Relaxed point defects in Ta2O5 (C2/c)

Each is one defect in a periodic cell, named by the atoms that it adds and removes. Nearby atoms may have rearranged, and its site needn't be the most stable one. Unless it was free, the lattice is the bulk crystal's, which may come from another functional.

One O vacancy (O49Ta20, charge +2), loosely relaxed in r2SCAN:
69
Lattice="6.4097 -7.3009 0.0265 -7.7529 -2.4336 5.3422 -5.0666 -7.3009 -5.3952" pbc="T T T"
Ta -0.774 -13.421 -4.104
O -5.4 -6.815 -4.07
Ta -3.633 -10.988 -3.971
Ta -3.636 -6.094 -3.975
O -1.804 -14.98 -3.402
O -1.776 -10.079 -3.393
O -4.3 -9.456 -2.902
O 2.102 -11.934 -2.75
O -7.191 -10.005 -2.6
O -0.784 -12.448 -2.544
O -0.766 -7.57 -2.537
O 3.136 -9.312 -2.068
O -3.265 -6.953 -2.052
O -3.274 -11.813 -2.038
Ta -7.819 -8.494 -1.461
Ta -1.447 -6.074 -1.462
Ta -1.431 -10.923 -1.448
O -6.067 -7.755 -1.41
Ta -4.239 -13.375 -1.286
O -6.015 -12.61 -1.333
Ta 2.24 -10.754 -1.335
O 0.382 -10.342 -1.27
Ta -4.292 -8.478 -1.345
O 0.324 -5.366 -1.327
Ta 2.03 -6.237 -1.151
O -2.446 -14.25 -0.705
O -8.844 -11.832 -0.731
O -2.462 -9.36 -0.701
O 3.945 -6.962 -0.669
O -2.638 -4.602 -0.665
O -4.966 -14.837 -0.156
O -4.98 -9.959 -0.23
O 1.403 -7.721 -0.155
O 1.46 -2.739 -0.17
O -7.838 -14.339 0.135
O -1.454 -11.878 0.124
O -7.835 -9.461 0.103
O -1.442 -7.013 0.131
O -1.535 -2.211 0.061
O -10.351 -10.071 0.622
O -3.995 -7.545 0.616
O -3.935 -12.475 0.662
O 2.434 -5.263 0.696
O -4.05 -2.906 0.653
Ta -8.515 -10.963 1.223
Ta -2.112 -8.506 1.222
O -6.689 -6.712 1.246
Ta -8.523 -6.066 1.219
Ta -2.128 -3.686 1.247
O -6.731 -11.653 1.327
Ta -4.966 -10.9 1.33
O -0.353 -4.379 1.315
O -0.37 -9.248 1.384
Ta 1.417 -8.61 1.517
Ta -4.93 -6.282 1.779
O -3.133 -10.045 1.984
O -9.529 -7.612 1.967
O -3.17 -5.236 2.008
O -5.633 -9.425 2.503
O 0.761 -7.049 2.538
O -5.624 -4.567 2.461
O -2.167 -7.531 2.807
O -8.516 -5.101 2.787
O -4.614 -2.107 3.35
O -4.679 -6.996 3.457
Ta -2.712 -10.872 3.918
Ta -2.665 -6.044 4
O -0.963 -10.202 4.066
Ta -5.61 -3.674 4.105

One Ta vacancy (O50Ta19, charge -5), loosely relaxed in r2SCAN:
69
Lattice="6.4097 -7.3009 0.0265 -7.7529 -2.4336 5.3422 -5.0666 -7.3009 -5.3952" pbc="T T T"
Ta -0.599 -13.487 -4.133
O -5.528 -7.072 -4.039
Ta -3.638 -11.036 -3.916
O -1.801 -14.951 -3.351
O -1.766 -10.093 -3.418
O 2.052 -11.783 -2.862
O -4.297 -9.458 -2.853
O -7.145 -9.988 -2.578
O -0.713 -12.469 -2.518
O -0.765 -7.595 -2.534
O -3.247 -11.779 -2.074
O 3.146 -9.35 -1.999
O -3.271 -6.967 -1.819
Ta -1.58 -6.065 -1.55
Ta -1.445 -11.01 -1.493
Ta -7.852 -8.49 -1.471
O -6.087 -12.609 -1.376
O 0.3 -10.196 -1.359
Ta 2.087 -10.956 -1.349
Ta -4.293 -8.475 -1.306
O -6.086 -7.78 -1.326
O 0.304 -5.404 -1.308
Ta 2.057 -6.033 -1.221
Ta -4.407 -13.585 -1.128
O -8.812 -11.866 -0.771
O -2.43 -14.249 -0.671
O -2.462 -9.387 -0.701
O 3.949 -6.939 -0.672
O -2.475 -4.497 -0.689
O -5.061 -14.99 -0.371
O 1.469 -7.608 -0.162
O -4.954 -9.984 -0.15
O -4.968 -5.115 -0.146
O 1.43 -2.716 -0.119
O -7.825 -14.343 0.112
O -1.423 -11.862 0.141
O -7.796 -9.454 0.098
O -1.416 -7 0.14
O -1.447 -2.177 0.088
O -10.227 -10.212 0.556
O 2.392 -5.21 0.646
O -3.959 -12.52 0.671
O -3.972 -7.634 0.71
O -3.936 -2.747 0.753
Ta -8.585 -10.941 1.205
Ta -2.095 -8.487 1.17
Ta -8.536 -6.089 1.231
Ta -2.158 -3.639 1.23
O -6.734 -11.654 1.266
O -0.335 -9.238 1.349
O -6.734 -6.771 1.32
O -0.367 -4.35 1.328
Ta -4.992 -10.951 1.418
Ta -4.977 -6.047 1.442
Ta 1.435 -8.486 1.469
O -3.126 -10.051 1.985
O -3.095 -5.215 1.977
O -9.344 -7.564 2.067
O -5.653 -9.46 2.529
O 0.79 -6.977 2.489
O -5.587 -4.594 2.581
O -2.119 -7.575 2.79
O -8.494 -5.062 2.772
O -4.631 -6.966 3.356
O -4.61 -2.079 3.363
Ta -2.787 -10.888 3.914
Ta -2.744 -6.085 3.942
O -1.012 -10.206 3.991
Ta -5.663 -3.588 4.222

One Ta vacancy (O50Ta19, charge -4, atomic moments summing to 0.8 μB), loosely relaxed in r2SCAN:
69
Lattice="6.4097 -7.3009 0.0265 -7.7529 -2.4336 5.3422 -5.0666 -7.3009 -5.3952" pbc="T T T"
Ta -0.616 -13.485 -4.129
O -5.552 -7.081 -4.033
Ta -3.627 -10.993 -3.947
O -1.778 -10.099 -3.406
O -1.849 -14.933 -3.347
O 2.069 -11.789 -2.916
O -4.296 -9.475 -2.841
O -7.159 -9.97 -2.602
O -0.728 -12.457 -2.518
O -0.763 -7.604 -2.538
O -3.266 -11.81 -2.055
O 3.147 -9.363 -2
O -3.271 -6.976 -1.819
Ta -1.572 -6.083 -1.558
Ta -1.396 -10.979 -1.478
Ta -7.859 -8.474 -1.468
O -6.084 -12.586 -1.395
Ta 2.124 -10.994 -1.382
O 0.334 -10.205 -1.347
Ta -4.297 -8.475 -1.296
O -6.088 -7.786 -1.326
O 0.302 -5.399 -1.305
Ta -4.335 -13.365 -1.21
Ta 2.055 -6.018 -1.21
O -8.823 -11.877 -0.77
O -2.431 -14.231 -0.675
O -2.454 -9.394 -0.7
O 3.934 -6.945 -0.667
O -2.471 -4.504 -0.695
O -5.038 -14.935 -0.363
O -4.965 -5.137 -0.173
O -4.948 -9.991 -0.138
O 1.444 -7.574 -0.111
O 1.411 -2.728 -0.147
O -7.81 -14.349 0.108
O -1.438 -11.862 0.137
O -7.809 -9.452 0.094
O -1.416 -7.004 0.143
O -1.453 -2.188 0.083
O -10.241 -10.226 0.548
O -3.981 -12.544 0.664
O -3.97 -7.643 0.711
O 2.393 -5.202 0.663
O -3.949 -2.767 0.732
Ta -8.589 -10.939 1.193
Ta -2.094 -8.485 1.173
Ta -8.515 -6.098 1.239
Ta -2.123 -3.654 1.228
O -6.742 -11.656 1.261
O -6.724 -6.778 1.327
O -0.349 -4.366 1.344
Ta -5.007 -10.938 1.442
O -0.334 -9.239 1.358
Ta 1.461 -8.555 1.447
Ta -4.965 -6.041 1.427
O -3.134 -10.052 1.993
O -3.093 -5.216 1.972
O -9.346 -7.567 2.064
O -5.673 -9.469 2.553
O 0.726 -7.069 2.63
O -5.586 -4.59 2.563
O -2.113 -7.574 2.8
O -8.491 -5.054 2.769
O -4.628 -6.964 3.36
O -4.611 -2.087 3.371
Ta -2.784 -10.884 3.914
Ta -2.756 -6.094 3.938
O -1.008 -10.192 4.002
Ta -5.66 -3.588 4.201

One interstitial O atom (O51Ta20, charge -2), loosely relaxed in r2SCAN:
71
Lattice="6.4097 -7.3009 0.0265 -7.7529 -2.4336 5.3422 -5.0666 -7.3009 -5.3952" pbc="T T T"
Ta -0.756 -13.395 -4.157
O -5.387 -6.808 -4.051
Ta -3.603 -10.986 -3.97
Ta -3.627 -6.084 -3.927
O -1.706 -14.973 -3.392
O -1.797 -10.089 -3.36
O 2.094 -11.876 -2.814
O -4.29 -9.482 -2.836
O -0.774 -12.433 -2.574
O -7.123 -10.018 -2.559
O -0.927 -7.535 -2.51
O -3.311 -11.826 -1.995
O 3.131 -9.43 -2.044
O -3.334 -6.931 -1.98
Ta -1.447 -10.975 -1.409
Ta -7.857 -8.486 -1.444
O -6.07 -7.804 -1.358
Ta -1.427 -6.069 -1.365
O 0.359 -5.406 -1.367
O 0.321 -10.264 -1.252
Ta -4.296 -8.513 -1.263
Ta 2.17 -6.091 -1.333
Ta -4.439 -13.27 -1.182
Ta 2.103 -10.929 -1.211
O -2.42 -14.277 -0.668
O -8.793 -11.809 -0.706
O -2.452 -9.417 -0.693
O 3.968 -6.963 -0.694
O -2.471 -4.518 -0.695
O -4.946 -14.9 -0.167
O -5.939 -12.416 -0.128
O -4.967 -9.959 -0.12
O 1.479 -7.558 -0.146
O -4.939 -5.162 -0.143
O 1.52 -2.694 -0.135
O -7.794 -14.366 0.082
O -1.354 -11.951 0.14
O -7.84 -9.473 0.128
O -1.492 -2.134 0.101
O -1.451 -7.038 0.195
O -10.401 -10.068 0.642
O -3.757 -12.538 0.692
O -3.928 -7.656 0.679
O 2.473 -5.218 0.699
O -3.937 -2.779 0.672
O -0.31 -4.265 1.122
Ta -8.462 -6.166 1.24
Ta -5.091 -11.175 1.284
Ta -8.58 -10.951 1.257
Ta -2.14 -8.594 1.298
O -6.679 -6.862 1.342
Ta -2.119 -3.641 1.256
O -0.33 -9.233 1.36
Ta -4.916 -6.118 1.446
Ta 1.429 -8.461 1.465
O -6.918 -11.547 1.789
O -3.135 -10.17 1.942
O -9.539 -7.647 1.985
O -3.158 -5.182 2
O -5.575 -9.497 2.48
O -5.655 -4.606 2.525
O 0.909 -7.097 2.628
O -8.468 -5.187 2.814
O -2.226 -7.695 2.878
O -0.927 -5.615 3.09
O -4.583 -6.928 3.376
O -4.571 -2.133 3.357
Ta -2.794 -10.959 3.865
O -1.005 -10.253 4
Ta -2.588 -5.983 3.956
Ta -5.631 -3.635 4.083

One interstitial Ta atom (O50Ta21, charge +5), loosely relaxed in r2SCAN:
71
Lattice="6.4097 -7.3009 0.0265 -7.7529 -2.4336 5.3422 -5.0666 -7.3009 -5.3952" pbc="T T T"
Ta -0.828 -13.488 -4.09
O -5.377 -6.742 -4.055
Ta -3.573 -10.889 -4.02
Ta -3.522 -6.387 -3.859
O -1.784 -14.965 -3.358
O -1.735 -10.076 -3.395
O 2.063 -11.833 -2.885
O -4.24 -9.389 -2.93
O -0.762 -12.412 -2.586
O -7.148 -10.027 -2.562
O -0.786 -7.543 -2.57
O -3.268 -11.801 -2.074
O 3.13 -9.346 -1.992
O -3.285 -6.924 -1.988
Ta -7.807 -8.552 -1.471
Ta -4.125 -13.354 -1.427
Ta -1.398 -10.914 -1.438
O -6.062 -7.797 -1.373
Ta -1.383 -5.997 -1.442
O 0.383 -10.233 -1.335
Ta -4.305 -8.553 -1.276
O 0.368 -5.302 -1.322
O -6.075 -12.821 -1.196
Ta 2.108 -6.067 -1.179
Ta 2.173 -10.839 -1.113
O -8.815 -11.828 -0.771
O -2.527 -14.272 -0.726
O -2.432 -9.368 -0.722
O 4.013 -6.908 -0.679
O -2.424 -4.478 -0.709
O -4.96 -5.168 -0.265
O -4.958 -10.047 -0.217
O 1.481 -2.74 -0.243
O 1.49 -7.586 -0.148
O -5.003 -14.874 -0.034
O -7.792 -14.211 0.147
O -1.602 -11.914 0.111
O -7.822 -9.471 0.131
O -1.389 -6.974 0.137
O -1.385 -2.121 0.166
O -10.329 -10.177 0.586
O -3.938 -7.665 0.645
O -4.215 -12.562 0.695
O 2.529 -5.194 0.672
O -3.926 -2.79 0.66
Ta -6.149 -13.497 0.775
Ta -8.52 -10.93 1.215
Ta -2.037 -8.458 1.169
O -6.809 -6.841 1.249
Ta -8.549 -6.108 1.23
Ta -1.982 -3.634 1.224
O -0.321 -9.3 1.281
Ta -5.045 -6.152 1.276
O -6.675 -11.708 1.35
Ta 1.412 -8.576 1.436
O -0.263 -4.386 1.383
Ta -4.816 -10.708 1.502
O -3.076 -5.21 1.912
O -3.075 -10.053 1.979
O -9.593 -7.664 1.964
O -5.602 -4.629 2.396
O -5.706 -9.371 2.492
O 0.722 -7.036 2.466
O -2.068 -7.599 2.814
O -8.553 -5.125 2.777
O -4.607 -6.954 3.31
O -4.607 -2.094 3.313
Ta -2.904 -6.044 3.644
Ta -2.698 -10.899 3.951
O -0.939 -10.228 4.01
Ta -5.593 -3.695 3.97

One interstitial Ta atom (O50Ta21, charge +4, atomic moments summing to 0.8 μB), loosely relaxed in r2SCAN:
71
Lattice="6.4097 -7.3009 0.0265 -7.7529 -2.4336 5.3422 -5.0666 -7.3009 -5.3952" pbc="T T T"
Ta -0.827 -13.488 -4.099
O -5.401 -6.769 -4.069
Ta -3.58 -10.894 -4.008
Ta -3.566 -6.292 -3.887
O -1.788 -14.964 -3.364
O -1.749 -10.078 -3.388
O -4.261 -9.413 -2.914
O 2.12 -11.858 -2.824
O -0.746 -12.409 -2.593
O -7.149 -10.024 -2.573
O -0.762 -7.54 -2.564
O -3.262 -11.813 -2.073
O 3.132 -9.339 -1.982
O -3.264 -6.953 -1.996
Ta -7.8 -8.553 -1.471
Ta -4.128 -13.386 -1.429
Ta -1.407 -10.918 -1.45
O -6.061 -7.787 -1.382
Ta -1.406 -6.018 -1.448
O 0.368 -10.223 -1.322
Ta -4.293 -8.526 -1.288
O 0.354 -5.309 -1.319
O -6.078 -12.801 -1.22
Ta 2.097 -6.049 -1.184
Ta 2.159 -10.828 -1.13
O -8.818 -11.83 -0.762
O -2.485 -14.257 -0.743
O -2.439 -9.375 -0.717
O 4.004 -6.907 -0.683
O -2.429 -4.482 -0.705
O -4.924 -14.907 -0.153
O -4.963 -10.029 -0.21
O -4.969 -5.15 -0.241
O 1.471 -2.734 -0.226
O 1.491 -7.585 -0.149
O -7.773 -14.226 0.128
O -1.595 -11.909 0.11
O -7.804 -9.473 0.128
O -1.404 -6.984 0.138
O -1.391 -2.123 0.156
O -10.324 -10.171 0.614
O -4.207 -12.573 0.696
O -3.944 -7.655 0.65
O 2.526 -5.191 0.671
O -3.924 -2.793 0.67
Ta -6.1 -13.555 0.757
Ta -8.527 -10.929 1.217
Ta -2.051 -8.475 1.173
Ta -8.536 -6.106 1.23
Ta -1.993 -3.638 1.211
O -0.326 -9.295 1.286
O -6.793 -6.83 1.266
Ta -5.029 -6.13 1.298
O -6.693 -11.742 1.392
Ta 1.416 -8.579 1.429
O -0.272 -4.391 1.374
Ta -4.864 -10.725 1.488
O -3.082 -5.212 1.915
O -3.102 -10.059 1.975
O -9.57 -7.653 1.956
O 0.722 -7.031 2.44
O -5.596 -4.617 2.435
O -5.709 -9.37 2.496
O -2.079 -7.598 2.809
O -8.546 -5.117 2.775
O -4.608 -6.951 3.323
O -4.607 -2.084 3.319
Ta -2.885 -6.036 3.665
Ta -2.713 -10.895 3.943
O -0.951 -10.223 4.006
Ta -5.596 -3.67 4.01

O in place of one Ta atom (O51Ta19, charge -1), loosely relaxed in r2SCAN:
70
Lattice="6.4097 -7.3009 0.0265 -7.7529 -2.4336 5.3422 -5.0666 -7.3009 -5.3952" pbc="T T T"
O -4.178 -6.03 -4.367
Ta -0.924 -13.317 -4.146
O -5.278 -6.78 -4.124
Ta -3.663 -10.855 -3.976
O -1.756 -14.925 -3.369
O -1.78 -10.116 -3.384
O 2.024 -11.756 -2.876
O -4.288 -9.408 -2.879
O -7.167 -10.002 -2.57
O -0.774 -12.435 -2.545
O -0.773 -7.619 -2.531
O -3.301 -11.801 -2.06
O 3.159 -9.365 -1.995
O -3.281 -6.965 -1.82
Ta -7.839 -8.532 -1.465
Ta -1.543 -6.105 -1.533
Ta -1.356 -10.867 -1.423
O -6.087 -7.765 -1.386
Ta -4.168 -13.257 -1.291
O -6.017 -12.775 -1.302
Ta 2.166 -10.982 -1.31
O 0.369 -10.183 -1.28
Ta -4.302 -8.444 -1.257
Ta 2.057 -6.065 -1.283
O 0.321 -5.402 -1.304
O -8.802 -11.872 -0.782
O -2.559 -14.318 -0.655
O -2.447 -9.389 -0.712
O 3.962 -6.936 -0.661
O -2.446 -4.488 -0.679
O -4.935 -10.03 -0.176
O -4.946 -5.151 -0.171
O 1.423 -2.772 -0.225
O -5.516 -15.229 -0.139
O 1.472 -7.556 -0.099
O -7.842 -14.328 0.143
O -1.476 -11.917 0.074
O -7.805 -9.445 0.119
O -1.435 -2.136 0.132
O -1.437 -7.012 0.161
O -10.254 -10.262 0.525
O -3.993 -12.599 0.663
O -3.973 -7.68 0.702
O 2.447 -5.207 0.729
O -3.935 -2.766 0.73
Ta -8.577 -10.948 1.197
Ta -2.11 -8.489 1.212
Ta -2.111 -3.66 1.223
O -6.744 -11.667 1.26
O -0.338 -9.263 1.332
O -6.731 -6.797 1.297
Ta -8.529 -6.133 1.268
Ta -4.997 -10.981 1.403
Ta 1.42 -8.566 1.441
Ta -4.977 -6.067 1.423
O -0.328 -4.356 1.376
O -3.136 -10.071 1.983
O -3.068 -5.232 1.989
O -9.383 -7.588 2.074
O -5.683 -9.488 2.508
O -5.579 -4.602 2.518
O 0.781 -7.096 2.65
O -2.098 -7.61 2.836
O -8.477 -5.072 2.777
O -4.612 -6.98 3.368
O -4.606 -2.087 3.352
Ta -2.796 -10.905 3.906
Ta -2.755 -6.089 3.914
O -0.991 -10.219 4.037
Ta -5.629 -3.603 4.136

O in place of one Ta atom (O51Ta19, charge -3), loosely relaxed in r2SCAN:
70
Lattice="6.4097 -7.3009 0.0265 -7.7529 -2.4336 5.3422 -5.0666 -7.3009 -5.3952" pbc="T T T"
O 1.092 -13.885 -4.216
Ta -0.741 -13.36 -4.15
Ta -3.638 -10.986 -3.938
O -1.735 -14.933 -3.369
O -1.78 -10.139 -3.368
O 2.047 -11.748 -2.849
O -4.283 -9.473 -2.849
O -7.172 -10.007 -2.555
O -0.783 -12.458 -2.522
O -0.76 -7.627 -2.515
O -3.335 -11.87 -1.991
O 3.149 -9.346 -1.974
O -3.275 -6.992 -1.811
Ta -1.568 -6.093 -1.533
O -6.074 -12.615 -1.416
Ta -1.407 -10.953 -1.424
Ta -7.856 -8.521 -1.443
O -6.087 -7.776 -1.395
Ta 2.126 -10.97 -1.32
O 0.311 -10.205 -1.297
Ta -4.304 -8.484 -1.275
O 0.31 -5.42 -1.284
Ta -4.331 -13.396 -1.208
Ta 2.062 -6.051 -1.242
O -8.802 -11.857 -0.81
O -2.463 -9.416 -0.687
O 3.955 -6.933 -0.666
O -2.458 -4.497 -0.673
O -2.549 -14.322 -0.639
O -5.417 -14.758 -0.236
O -4.963 -5.143 -0.157
O 1.432 -2.787 -0.153
O -4.964 -10 -0.139
O 1.474 -7.594 -0.127
O -7.938 -14.257 0.126
O -1.426 -11.922 0.132
O -7.796 -9.465 0.125
O -1.439 -2.141 0.141
O -1.427 -7.019 0.16
O -11.769 -8.604 0.547
O -10.207 -10.337 0.562
O -3.945 -12.524 0.689
O -3.976 -7.669 0.709
O 2.455 -5.242 0.723
O -3.933 -2.757 0.775
Ta -8.562 -10.982 1.232
Ta -2.092 -8.499 1.203
Ta -2.131 -3.651 1.238
O -6.721 -11.695 1.262
O -6.742 -6.808 1.303
Ta -8.546 -6.123 1.268
O -0.347 -4.366 1.349
Ta -4.989 -10.974 1.43
O -0.322 -9.249 1.354
Ta -4.988 -6.082 1.419
Ta 1.446 -8.528 1.458
O -3.124 -10.066 1.998
O -3.096 -5.232 1.966
O -9.362 -7.602 2.083
O -5.672 -9.476 2.536
O 0.804 -7.039 2.578
O -5.593 -4.62 2.559
O -2.112 -7.6 2.821
O -8.501 -5.097 2.801
O -4.63 -6.977 3.355
O -4.622 -2.08 3.387
Ta -2.79 -10.903 3.92
Ta -2.763 -6.071 3.899
O -0.999 -10.251 3.998
Ta -5.631 -3.623 4.177

O in place of one Ta atom (O51Ta19, charge -5), loosely relaxed in r2SCAN:
70
Lattice="6.4097 -7.3009 0.0265 -7.7529 -2.4336 5.3422 -5.0666 -7.3009 -5.3952" pbc="T T T"
O -2.509 -8.098 -4.47
Ta -0.621 -13.479 -4.095
Ta -3.61 -10.948 -3.982
O -5.559 -7.073 -3.985
O -1.706 -10.208 -3.356
O -1.811 -14.954 -3.333
O 2.053 -11.813 -2.854
O -4.258 -9.48 -2.788
O -7.143 -9.982 -2.554
O -0.736 -12.504 -2.456
O -0.7 -7.634 -2.444
O -3.275 -11.818 -2.014
O 3.119 -9.361 -1.987
O -3.254 -6.977 -1.799
Ta -7.867 -8.49 -1.454
Ta -1.561 -6.079 -1.526
O -6.097 -12.61 -1.389
Ta -1.409 -10.996 -1.436
Ta -4.341 -13.379 -1.327
Ta 2.111 -10.999 -1.331
O 0.319 -10.209 -1.317
Ta -4.294 -8.455 -1.251
O -6.107 -7.797 -1.282
O 0.311 -5.394 -1.293
Ta 2.059 -6.044 -1.217
O -2.493 -14.257 -0.688
O -8.831 -11.823 -0.735
O -2.459 -9.401 -0.67
O 3.943 -6.931 -0.654
O -2.46 -4.5 -0.672
O -5.071 -14.957 -0.624
O 1.471 -7.616 -0.19
O -4.971 -10 -0.14
O -4.972 -5.102 -0.104
O 1.381 -2.68 -0.147
O -11.009 -8.819 -0.005
O -7.826 -14.327 0.144
O -7.907 -9.483 0.121
O -1.448 -2.169 0.114
O -1.433 -11.888 0.175
O -1.42 -6.972 0.18
O -3.977 -12.538 0.644
O -3.981 -7.623 0.733
O 2.388 -5.185 0.653
O -3.924 -2.737 0.736
Ta -2.16 -8.43 1.209
Ta -8.573 -6.123 1.237
O -6.687 -11.725 1.281
Ta -8.514 -11.001 1.31
Ta -2.134 -3.636 1.252
Ta -4.964 -10.965 1.424
O -0.354 -9.183 1.363
Ta 1.424 -8.51 1.437
O -6.753 -6.752 1.36
O -0.343 -4.32 1.359
Ta -5.05 -5.901 1.568
O -3.14 -10.058 1.996
O -3.103 -5.187 2.01
O -9.344 -7.62 2.076
O 0.817 -6.882 2.378
O -5.652 -9.453 2.527
O -5.619 -4.494 2.656
O -2.147 -7.551 2.835
O -8.573 -5.108 2.779
O -4.595 -2.071 3.287
O -4.635 -6.932 3.385
Ta -2.82 -10.907 3.921
O -1.069 -10.24 3.934
Ta -2.801 -6.051 3.985
Ta -5.679 -3.337 4.407

O in place of one Ta atom (O51Ta19, charge -2, atomic moments summing to 0.9 μB), loosely relaxed in r2SCAN:
70
Lattice="6.4097 -7.3009 0.0265 -7.7529 -2.4336 5.3422 -5.0666 -7.3009 -5.3952" pbc="T T T"
O 1.082 -14.048 -4.241
Ta -0.809 -13.346 -4.13
Ta -3.639 -10.923 -3.977
O -1.748 -14.918 -3.367
O -1.779 -10.124 -3.373
O -4.275 -9.451 -2.863
O 1.986 -11.698 -2.84
O -7.158 -10.005 -2.559
O -0.772 -12.434 -2.533
O -0.773 -7.619 -2.524
O -3.312 -11.832 -2.027
O 3.157 -9.347 -1.985
O -3.28 -6.975 -1.817
Ta -7.839 -8.53 -1.46
Ta -1.554 -6.102 -1.527
Ta -1.365 -10.887 -1.415
O -6.083 -7.77 -1.398
Ta -4.206 -13.291 -1.264
O -6.033 -12.732 -1.326
Ta 2.151 -10.963 -1.294
Ta -4.3 -8.467 -1.272
Ta 2.066 -6.058 -1.252
O 0.319 -5.412 -1.288
O 0.341 -10.171 -1.247
O -8.799 -11.861 -0.792
O -2.453 -9.396 -0.703
O 3.959 -6.933 -0.662
O -2.45 -4.492 -0.673
O -2.551 -14.319 -0.649
O -5.455 -15.166 -0.348
O -4.943 -10.018 -0.154
O -4.955 -5.149 -0.16
O 1.433 -2.781 -0.202
O 1.473 -7.571 -0.101
O -7.89 -14.291 0.144
O -1.475 -11.917 0.097
O -7.801 -9.445 0.124
O -1.434 -2.142 0.134
O -1.434 -7.02 0.161
O -10.238 -10.289 0.528
O -3.997 -12.596 0.677
O -3.975 -7.676 0.706
O 2.461 -5.223 0.729
O -5.479 -15.713 0.848
O -3.925 -2.754 0.775
Ta -8.585 -10.951 1.208
Ta -2.109 -8.495 1.213
Ta -2.115 -3.661 1.234
O -6.745 -11.663 1.263
O -6.736 -6.802 1.302
Ta -8.535 -6.131 1.272
Ta -5.003 -10.977 1.423
O -0.334 -9.251 1.355
Ta -4.979 -6.075 1.421
O -0.33 -4.362 1.369
Ta 1.433 -8.558 1.452
O -3.131 -10.072 1.984
O -3.076 -5.23 1.981
O -9.378 -7.598 2.083
O -5.677 -9.483 2.53
O -5.581 -4.612 2.531
O 0.783 -7.08 2.638
O -2.117 -7.6 2.826
O -8.495 -5.086 2.786
O -4.621 -6.976 3.367
O -4.602 -2.083 3.367
Ta -2.795 -10.9 3.916
Ta -2.763 -6.085 3.919
O -0.992 -10.253 3.997
Ta -5.629 -3.609 4.143

O in place of one Ta atom (O51Ta19, charge -4, atomic moments summing to 0.9 μB), loosely relaxed in r2SCAN:
70
Lattice="6.4097 -7.3009 0.0265 -7.7529 -2.4336 5.3422 -5.0666 -7.3009 -5.3952" pbc="T T T"
Ta -0.647 -13.486 -4.101
Ta -3.628 -10.975 -3.983
O -5.579 -7.084 -3.992
O -1.763 -10.151 -3.386
O -1.834 -14.959 -3.322
O 2.038 -11.795 -2.856
O -4.283 -9.471 -2.842
O -0.76 -12.469 -2.489
O -7.186 -9.992 -2.549
O -0.759 -7.626 -2.508
O -3.295 -11.804 -2.022
O 3.137 -9.358 -1.986
O -3.277 -6.976 -1.812
Ta -1.384 -10.964 -1.453
Ta -1.577 -6.083 -1.543
O -6.085 -12.608 -1.409
Ta -7.871 -8.492 -1.44
Ta -4.314 -13.305 -1.293
Ta 2.124 -10.986 -1.339
O 0.33 -10.185 -1.325
Ta -4.306 -8.472 -1.297
O -6.108 -7.789 -1.305
O 0.297 -5.41 -1.292
Ta 2.047 -6.042 -1.21
O -8.803 -11.886 -0.776
O -2.528 -14.268 -0.665
O -2.469 -9.403 -0.694
O -2.471 -4.505 -0.673
O 3.926 -6.947 -0.646
O -5.19 -14.747 -0.343
O 1.382 -2.757 -0.182
O -4.972 -9.986 -0.15
O 1.45 -7.608 -0.145
O -4.975 -5.121 -0.138
O -7.827 -14.359 0.132
O -1.418 -11.884 0.138
O -7.84 -9.467 0.128
O -1.46 -2.187 0.115
O -1.424 -7.01 0.152
O -11.392 -8.569 0.318
O -10.218 -10.406 0.613
O -3.94 -12.479 0.666
O -3.983 -7.642 0.718
O 2.382 -5.209 0.675
O -3.946 -2.754 0.777
Ta -8.536 -10.989 1.241
Ta -2.105 -8.484 1.19
Ta -8.557 -6.093 1.246
O -6.704 -11.701 1.266
O -6.746 -6.766 1.327
Ta -2.146 -3.657 1.262
Ta -4.978 -10.939 1.426
O -0.341 -9.239 1.365
Ta -4.987 -6.05 1.448
O -0.354 -4.345 1.367
Ta 1.437 -8.518 1.459
O -3.142 -10.049 2.001
O -3.098 -5.229 1.98
O -9.343 -7.584 2.078
O -5.672 -9.461 2.543
O 0.783 -6.968 2.504
O -5.581 -4.593 2.6
O -2.11 -7.586 2.81
O -8.525 -5.078 2.786
O -4.622 -6.973 3.374
O -4.655 -2.058 3.405
Ta -2.815 -10.904 3.938
O -1.038 -10.236 3.967
Ta -2.778 -6.107 3.956
Ta -5.674 -3.565 4.215
